Relaxed structures: P6/mmm YSi2(10-10) on I4/mmm Bi2O2Se(103)

4 cells of YSi2(10-10) on 2 of Bi2O2Se(103), with [0001] along [010]; the film is strained by +3.8% and −2.3% in the plane and −1.5% along its normal. The learned potential PET-MAD placed the film on the substrate, for up to three pairs of terminations. DFT then relaxed up to 6 Å on each side of the interface, with the rest of the substrate held and the rest of the film rigid, and the same atoms of each slab alone.

The strained slab of P6/mmm YSi2(10-10) alone (32 Si and 16 Y atoms), relaxed in r2SCAN+rVV10:
48
Lattice="3.8845 0 0 0 16.8887 0 0 0 25.92" pbc="T T F"
Si 1.02 3.461 6.677
Si 1.02 7.684 6.677
Si 1.02 11.906 6.677
Si 1.02 16.128 6.677
Y 2.962 1.35 7.755
Y 2.962 5.572 7.755
Y 2.962 9.795 7.755
Y 2.962 14.017 7.755
Si 1.02 3.461 8.943
Si 1.02 7.683 8.943
Si 1.02 11.905 8.943
Si 1.02 16.127 8.943
Si 1.021 1.35 10.082
Si 1.021 5.572 10.082
Si 1.021 9.794 10.082
Si 1.021 14.016 10.082
Y 2.963 3.461 11.273
Y 2.963 7.683 11.273
Y 2.963 11.906 11.273
Y 2.963 16.128 11.273
Si 1.021 1.35 12.401
Si 1.021 5.572 12.401
Si 1.021 9.795 12.401
Si 1.021 14.017 12.401
Si 1.021 3.461 13.521
Si 1.021 7.683 13.521
Si 1.021 11.905 13.521
Si 1.021 16.128 13.521
Y 2.962 1.349 14.649
Y 2.962 5.571 14.649
Y 2.962 9.793 14.649
Y 2.962 14.015 14.649
Si 1.023 3.457 15.846
Si 1.023 7.679 15.846
Si 1.023 11.901 15.846
Si 1.023 16.123 15.846
Si 1.021 1.346 16.997
Si 1.021 5.569 16.997
Si 1.021 9.791 16.997
Si 1.021 14.013 16.997
Y 2.963 3.461 18.215
Y 2.963 7.683 18.215
Y 2.963 11.905 18.215
Y 2.963 16.127 18.215
Si 1.02 1.348 19.279
Si 1.02 5.57 19.279
Si 1.02 9.792 19.279
Si 1.02 14.014 19.279
